Relaxed crystal structures

TaN (C2/m), no spin, relaxed in r2SCAN:
{"group": "C2/m", "cell": {"a": 9.624, "b": 4.286, "c": 6.075, "beta": 107.68}, "sites": [["Ta", "2c", 0, 0, 0.5], ["Ta", "4i", 0.3527, 0, 0.681], ["Ta", "4i", 0.333, 0, 0.1701], ["N", "2b", 0, 0.5, 0], ["N", "4i", 0.1714, 0, 0.3441], ["N", "4i", 0.1766, 0, 0.8328]]}

ZrTa3N3 (P63mc), relaxed in r2SCAN:
{"group": "P6_3mc", "cell": {"a": 3.055, "c": 21.036}, "sites": [["Zr", "2a", 0, 0, 0], ["Ta", "2b", "1/3", "2/3", 0.1322], ["Ta", "2a", 0, 0, 0.2615], ["Ta", "2b", "1/3", "2/3", 0.3759], ["N", "2b", "1/3", "2/3", 0.5698], ["N", "2b", "1/3", "2/3", 0.6969], ["N", "2b", "1/3", "2/3", 0.9334]]}

ScTa3N3 (P63mc), no spin, relaxed in r2SCAN:
{"group": "P6_3mc", "cell": {"a": 3.032, "c": 20.856}, "sites": [["Sc", "2a", 0, 0, 0], ["Ta", "2b", "1/3", "2/3", 0.1279], ["Ta", "2a", 0, 0, 0.2592], ["Ta", "2b", "1/3", "2/3", 0.3745], ["N", "2b", "1/3", "2/3", 0.5645], ["N", "2b", "1/3", "2/3", 0.6938], ["N", "2b", "1/3", "2/3", 0.936]]}

Ta4Nb2N3 (C2/m), relaxed in r2SCAN:
{"group": "C2/m", "cell": {"a": 5.286, "b": 9.185, "c": 4.947, "beta": 89.77}, "sites": [["Nb", "4i", 0.3325, 0, 0.2505], ["Ta", "8j", 0.8322, 0.1668, 0.2451], ["N", "2a", 0, 0, 0], ["N", "4h", 0, 0.3301, 0.5]]}

ZrTa3N2 (Pc), relaxed in r2SCAN:
{"group": "Pn", "cell": {"a": 6.284, "b": 5.315, "c": 4.972, "beta": 90.78}, "sites": [["Zr", "2a", 0.125, 0.8306, 0.25], ["Ta", "2a", 0.3784, 0.3324, 0.2586], ["Ta", "2a", 0.879, 0.3331, 0.2507], ["Ta", "2a", 0.625, 0.8282, 0.2672], ["N", "2a", 0.3821, -0.0016, 0.0068], ["N", "2a", 0.124, 0.4922, 0.5105]]}

Hf4Ta3N8 (R-3m), relaxed in r2SCAN:
{"group": "R-3m", "cell": {"a": 6.289, "c": 15.203}, "sites": [["Ta", "9e", 0.5, 0, 0], ["Hf", "3b", 0, 0, 0.5], ["Hf", "9d", 0.5, 0, 0.5], ["N", "6c", 0, 0, 0.2507], ["N", "18h", 0.496, 0.504, 0.2504]]}

Hf4Ta3N8 (R3m), no spin, relaxed in r2SCAN:
{"group": "R3m", "cell": {"a": 6.292, "c": 15.314}, "sites": [["Ta", "9b", 0.4852, 0.5148, 0], ["Hf", "3a", 0, 0, 0.5055], ["Hf", "9b", 0.5005, 0.4995, 0.5012], ["N", "3a", 0, 0, 0.243], ["N", "3a", 0, 0, 0.7484], ["N", "9b", 0.4954, 0.5046, 0.2522], ["N", "9b", 0.5041, 0.4959, 0.7532]]}

ZrTa3N2 (P4mm), no spin, relaxed in r2SCAN:
{"group": "P4mm", "cell": {"a": 3.257, "c": 7.782}, "sites": [["Zr", "1a", 0, 0, 0], ["Ta", "1b", 0.5, 0.5, 0.3019], ["Ta", "1a", 0, 0, 0.5523], ["Ta", "1b", 0.5, 0.5, 0.7381], ["N", "1b", 0.5, 0.5, 0.0182], ["N", "1a", 0, 0, 0.2814]]}

ZrTa3N2 (P31m), relaxed in r2SCAN:
{"group": "P31m", "cell": {"a": 5.358, "c": 10.025}, "sites": [["Zr", "3c", 0.3342, 0, 0.138], ["Ta", "3c", 0.6617, 0, 0.3973], ["Ta", "3c", 0.3338, 0, 0.6371], ["Ta", "3c", 0.6687, 0, 0.8831], ["N", "1a", 0, 0, 0.0026], ["N", "2b", "1/3", "2/3", 0.2764], ["N", "1a", 0, 0, 0.5176], ["N", "2b", "1/3", "2/3", 0.7596]]}

Ta2N (Pbcn), no spin, relaxed in r2SCAN:
{"group": "Pbcn", "cell": {"a": 4.916, "b": 6.196, "c": 5.228}, "sites": [["Ta", "8d", 0.2441, 0.125, 0.0833], ["N", "4c", 0, 0.3793, 0.25]]}
